Relaxed structures: Fm-3m Pt(110) on Pnnm Bi2O2S(021)

5 cells of Pt(110) on 1 of Bi2O2S(021), with [001] along [100]; the film is strained by +1.9% and −1.7% in the plane and +0.2% along its normal. The learned potential PET-MAD placed the film on the substrate, for up to three pairs of terminations. DFT then relaxed up to 6 Å on each side of the interface, with the rest of the substrate held and the rest of the film rigid, and the same atoms of each slab alone.

The interface (Bi28O28Pt45S14), relaxed in r2SCAN+rVV10:
115
Lattice="3.8705 0 0 0 14.1764 0 0 0 48" pbc="T T F"
Bi 0.029 5.684 6.723
O 2.134 4.414 7.132
S 2.166 7.659 7.361
O 1.696 11.389 7.436
Bi 3.377 10.323 8.142
Bi 1.692 13.442 8.334
O 0.183 5.292 8.833
S 0.045 1.785 9.036
O 3.646 12.47 8.952
Bi 2.152 3.995 9.233
Bi 0.267 7.282 9.929
S 2.084 9.873 10.507
O 1.724 13.399 10.527
O 2.166 6.297 10.602
Bi 3.584 12.418 11.296
Bi 1.506 1.493 11.503
O 3.647 0.263 12.188
S 0 3.799 12.193
O 0.223 7.334 12.199
Bi 2.25 6.272 12.882
Bi 0.315 9.451 13.117
O 1.712 1.284 13.812
O 2.159 8.389 13.801
S 1.935 11.925 13.806
Bi 3.556 0.222 14.495
Bi 1.621 3.4 14.73
O 3.647 2.339 15.413
S 0 5.874 15.419
O 0.223 9.41 15.424
Bi 2.25 8.348 16.108
Bi 0.315 11.526 16.343
O 1.712 3.359 17.037
O 2.159 10.465 17.026
S 1.935 14 17.032
Bi 3.556 2.298 17.72
Bi 1.621 5.476 17.956
O 3.647 4.414 18.639
S 0 7.95 18.644
O 0.223 11.485 18.65
Bi 2.25 10.424 19.333
Bi 0.315 13.602 19.568
S 1.935 1.899 20.257
O 1.712 5.435 20.263
O 2.159 12.54 20.252
Bi 3.556 4.373 20.946
Bi 1.621 7.552 21.181
O 3.647 6.49 21.864
S 0 10.025 21.87
O 0.223 13.561 21.875
Bi 2.25 12.499 22.558
Bi 0.315 1.501 22.794
S 1.918 3.906 23.43
O 2.133 0.414 23.509
O 1.718 7.554 23.461
Bi 3.578 6.522 24.158
Bi 1.667 9.572 24.573
O 0.197 1.44 25.092
O 3.659 8.534 25.078
S 0.04 12.132 25.37
Bi 2.143 0.409 25.763
Bi 0.316 3.669 25.866
O 2.118 2.595 26.519
S 1.81 6.166 26.504
O 1.701 9.357 26.83
Bi 3.82 7.988 27.567
Bi 1.657 11.314 27.811
O 0.189 4.024 28.174
O 3.614 10.288 28.398
S 0.188 0.194 28.502
Bi 2.214 2.959 28.807
Pt 0.422 7.439 30.283
Pt 0.455 10.229 30.315
Pt 0.408 12.959 30.293
Pt 0.344 1.529 30.427
Pt 0.434 4.6 30.399
Pt 2.352 6.045 31.601
Pt 2.356 8.778 31.593
Pt 2.339 3.129 31.72
Pt 2.343 11.589 31.659
Pt 2.314 0.191 31.765
Pt 0.41 10.162 33.023
Pt 0.394 1.719 33.107
Pt 0.415 4.587 33.054
Pt 0.407 7.377 33.086
Pt 0.395 12.983 33.084
Pt 2.347 5.959 34.444
Pt 2.347 8.793 34.444
Pt 2.337 0.272 34.478
Pt 2.34 3.13 34.477
Pt 2.338 11.6 34.451
Pt 0.407 1.698 35.852
Pt 0.407 4.534 35.852
Pt 0.407 7.369 35.852
Pt 0.407 10.204 35.852
Pt 0.407 13.039 35.852
Pt 2.342 0.281 37.214
Pt 2.342 3.116 37.214
Pt 2.342 5.951 37.214
Pt 2.342 8.787 37.214
Pt 2.342 11.622 37.214
Pt 0.407 1.699 38.603
Pt 0.407 4.534 38.603
Pt 0.407 7.37 38.603
Pt 0.407 10.205 38.603
Pt 0.407 13.04 38.603
Pt 2.347 0.281 40.093
Pt 2.347 3.116 40.093
Pt 2.347 5.952 40.093
Pt 2.347 8.787 40.093
Pt 2.347 11.622 40.093
Pt 0.413 1.698 41.284
Pt 0.413 4.533 41.284
Pt 0.413 7.368 41.284
Pt 0.413 10.204 41.284
Pt 0.413 13.039 41.284

The strained slab of Fm-3m Pt(110) alone (Pt45), relaxed in r2SCAN+rVV10:
45
Lattice="3.8705 0 0 0 14.1764 0 0 0 24" pbc="T T F"
Pt 0.417 1.676 6.608
Pt 0.417 4.511 6.608
Pt 0.417 7.347 6.608
Pt 0.417 10.182 6.608
Pt 0.417 13.017 6.608
Pt 2.352 0.258 7.781
Pt 2.352 3.093 7.781
Pt 2.352 5.929 7.78
Pt 2.352 8.764 7.782
Pt 2.352 11.599 7.781
Pt 0.415 1.675 9.276
Pt 0.415 4.51 9.276
Pt 0.415 7.345 9.276
Pt 0.415 10.181 9.276
Pt 0.415 13.016 9.276
Pt 2.35 0.257 10.614
Pt 2.35 3.092 10.614
Pt 2.35 5.927 10.614
Pt 2.35 8.763 10.615
Pt 2.35 11.598 10.614
Pt 0.414 1.675 12.008
Pt 0.414 4.51 12.008
Pt 0.414 7.345 12.008
Pt 0.414 10.181 12.008
Pt 0.414 13.016 12.008
Pt 2.35 0.257 13.37
Pt 2.35 3.092 13.37
Pt 2.35 5.928 13.37
Pt 2.35 8.763 13.37
Pt 2.35 11.598 13.37
Pt 0.415 1.676 14.759
Pt 0.415 4.511 14.759
Pt 0.415 7.346 14.759
Pt 0.415 10.181 14.759
Pt 0.415 13.017 14.759
Pt 2.354 0.258 16.25
Pt 2.354 3.093 16.25
Pt 2.354 5.928 16.25
Pt 2.354 8.763 16.25
Pt 2.354 11.599 16.25
Pt 0.421 1.674 17.44
Pt 0.421 4.51 17.44
Pt 0.421 7.345 17.44
Pt 0.421 10.18 17.44
Pt 0.421 13.015 17.44
